Computed properties of Ti2Ni2Zn3 (C2/m)

Ti2Ni2Zn3 was modelled from Hf2Ni2Zn3 (C2/m; itself a constructed crystal) by replacing Hf by Ti.

VASP relaxed the cell in r2SCAN, with PBE PAW potentials (Ti_sv, Ni, Zn), a 450 eV cutoff, Gaussian smearing of 0.1 eV. A copy was also relaxed with PBEsol (VASP) and the machine-learned potential MACE-MPA-0.

Computing times, on virtual CPUs of a shared Intel Xeon server
Method | k-points | One run
r2SCAN (VASP) | 11×11×7 | 4.9 min on 16 CPUs
PBEsol (VASP) | 11×11×7 | 2.2 min on 4 CPUs
MACE-MPA-0 | n/a | under 1 s on 1 CPU
One run is the wall time to compute the 7-atom cell from scratch, at fixed geometry with those k-points, plus any analysis of its bands, orbitals and charges, which differs between methods.

The properties listed below are for a state with no moment on Ni. The density of states is a broadened average over interpolated bands, and can be 20% or more from the value at the Fermi level itself.

Monoclinic, C2/m (No. 12), with a = 8.379 Å, b = 3.990 Å, c = 6.096 Å, β = 110.1°
Ni 4i (0.652, 0, 0.188)
Zn 2a (0, 0, 0), 4i (0.125, 0, 0.439)
Ti 4i (0.359, 0, 0.219)

At 0 K, MACE-MPA-0 finds no imaginary vibration in a supercell of 56 atoms.

Property | Method and value
Formation energy (eV/atom) | r2SCAN gives −0.312, PBEsol gives −0.309, MACE-MPA-0 gives −0.286
Volume per atom (Å³) | r2SCAN gives 13.67, PBEsol gives 13.45, MACE-MPA-0 gives 14.02
Bulk modulus (GPa) | MACE-MPA-0 gives 113
Density of states at E_F (states/eV per atom) | r2SCAN gives 0.59, PBEsol gives 0.67

It has no band gap in r2SCAN, and the states at the Fermi level are mainly Ti d and Ni d.